Relaxed surfaces of Ag3Sn (Pmmn)

Miller indices refer to the conventional cell with roughly a = 4.8 Å, b = 6.0 Å, c = 5.2 Å. A slab's termination, or an adsorbate's site, needn't be the most stable one. Unless it was free, the lattice is the bulk crystal's, which may come from another functional.

A (001) slab with O added as an adsorbate (Ag24OSn8), relaxed in RPBE with the first 16 atoms held:
33
Lattice="4.9556 6.1739 0 -4.9556 6.1739 0 0 0 23.2229" pbc="T T F"
Sn 1.239 1.543 6.02
Sn 1.239 7.717 6.02
Ag -3.717 4.63 6.212
Ag 1.239 4.63 6.212
Ag -1.239 3.044 6.774
Ag -1.239 6.217 6.774
Ag 3.717 6.217 6.774
Ag -1.239 9.218 6.774
Ag 1.239 3.032 8.665
Ag -3.717 6.229 8.665
Ag 1.239 6.229 8.665
Ag 1.239 9.206 8.665
Sn -1.239 4.63 9.351
Sn 3.717 4.63 9.351
Ag -1.239 1.543 9.464
Ag -1.239 7.717 9.464
Ag 1.221 4.627 11.24
Ag 1.245 10.766 11.274
Sn 1.241 1.554 11.352
Sn 1.254 7.705 11.389
Ag 3.738 6.104 12.024
Ag -1.244 3.127 12.109
Ag -1.253 6.147 12.087
Ag -1.241 9.289 12.142
Ag 1.282 3.138 13.934
Ag -3.7 6.095 13.906
Ag 1.192 6.097 13.906
Ag 1.387 9.191 13.997
Ag -1.084 1.519 14.566
Ag -1.297 7.529 14.685
Sn -1.194 4.589 14.779
Sn 3.621 4.732 14.766
O -0.312 9.373 15.586

A (001) slab with O added as an adsorbate (Ag24OSn8), relaxed in RPBE with the first 16 atoms held:
33
Lattice="4.9556 6.1739 0 -4.9556 6.1739 0 0 0 23.2229" pbc="T T F"
Sn 1.239 1.543 6.02
Sn 1.239 7.717 6.02
Ag -3.717 4.63 6.212
Ag 1.239 4.63 6.212
Ag -1.239 3.044 6.774
Ag -1.239 6.217 6.774
Ag 3.717 6.217 6.774
Ag -1.239 9.218 6.774
Ag 1.239 3.032 8.665
Ag -3.717 6.229 8.665
Ag 1.239 6.229 8.665
Ag 1.239 9.206 8.665
Sn -1.239 4.63 9.351
Sn 3.717 4.63 9.351
Ag -1.239 1.543 9.464
Ag -1.239 7.717 9.464
Ag 1.238 4.608 11.252
Ag 1.24 10.782 11.252
Sn -3.688 7.696 11.379
Sn 1.21 7.696 11.379
Ag -1.239 3.117 12.046
Ag 3.717 6.126 11.993
Ag -1.239 6.144 12.147
Ag -1.239 9.306 12.2
Ag 1.205 3.094 13.911
Ag 1.273 9.268 13.911
Ag -3.713 6.074 13.955
Ag 1.236 6.074 13.955
Ag -1.239 1.558 14.555
Ag -1.239 7.52 14.728
Sn -1.239 4.573 14.773
Sn 3.717 4.773 14.783
O -1.239 9.345 15.942

A (001) slab with O added as an adsorbate (Ag24OSn8), relaxed in RPBE with the first 16 atoms held:
33
Lattice="4.9556 6.1739 0 -4.9556 6.1739 0 0 0 23.2229" pbc="T T F"
Sn 1.239 1.543 6.02
Sn 1.239 7.717 6.02
Ag -3.717 4.63 6.212
Ag 1.239 4.63 6.212
Ag -1.239 3.044 6.774
Ag -1.239 6.217 6.774
Ag 3.717 6.217 6.774
Ag -1.239 9.218 6.774
Ag 1.239 3.032 8.665
Ag -3.717 6.229 8.665
Ag 1.239 6.229 8.665
Ag 1.239 9.206 8.665
Sn -1.239 4.63 9.351
Sn 3.717 4.63 9.351
Ag -1.239 1.543 9.464
Ag -1.239 7.717 9.464
Ag 1.239 4.63 11.248
Ag -3.717 4.63 11.332
Sn -3.717 7.668 11.297
Sn 1.239 7.766 11.297
Ag -1.223 3.154 12.13
Ag -1.223 6.107 12.13
Ag 3.701 6.107 12.13
Ag -1.254 9.327 12.13
Ag 1.239 2.869 13.764
Ag 1.239 6.392 13.764
Ag -3.717 6.117 13.965
Ag 1.239 9.318 13.965
Ag -1.239 1.543 14.591
Ag -1.239 7.717 14.591
Sn -0.908 4.63 14.972
Sn 3.385 4.63 14.972
O 1.239 4.63 15.452

A (001) slab with OH added as an adsorbate (Ag24HOSn8), relaxed in RPBE with the first 16 atoms held:
34
Lattice="4.9556 6.1739 0 -4.9556 6.1739 0 0 0 23.2229" pbc="T T F"
Sn 1.239 1.543 6.02
Sn 1.239 7.717 6.02
Ag -3.717 4.63 6.212
Ag 1.239 4.63 6.212
Ag -1.239 3.044 6.774
Ag -1.239 6.217 6.774
Ag 3.717 6.217 6.774
Ag -1.239 9.218 6.774
Ag 1.239 3.032 8.665
Ag -3.717 6.229 8.665
Ag 1.239 6.229 8.665
Ag 1.239 9.206 8.665
Sn -1.239 4.63 9.351
Sn 3.717 4.63 9.351
Ag -1.239 1.543 9.464
Ag -1.239 7.717 9.464
Ag 1.247 4.629 11.25
Ag 1.23 10.804 11.256
Sn 1.239 1.544 11.404
Sn 1.239 7.716 11.406
Ag -1.242 3.141 12.046
Ag -1.239 6.118 12.045
Ag 3.717 6.126 12.057
Ag -1.239 9.309 12.056
Ag 1.258 3.145 13.998
Ag -3.759 6.112 14
Ag 1.262 6.105 14
Ag 1.194 9.327 14.004
Ag -1.247 7.703 14.506
Ag 3.703 7.728 14.508
Sn -1.25 4.63 14.666
Sn 3.69 4.629 14.956
O 3.588 4.646 17.007
H -0.477 10.74 17.39
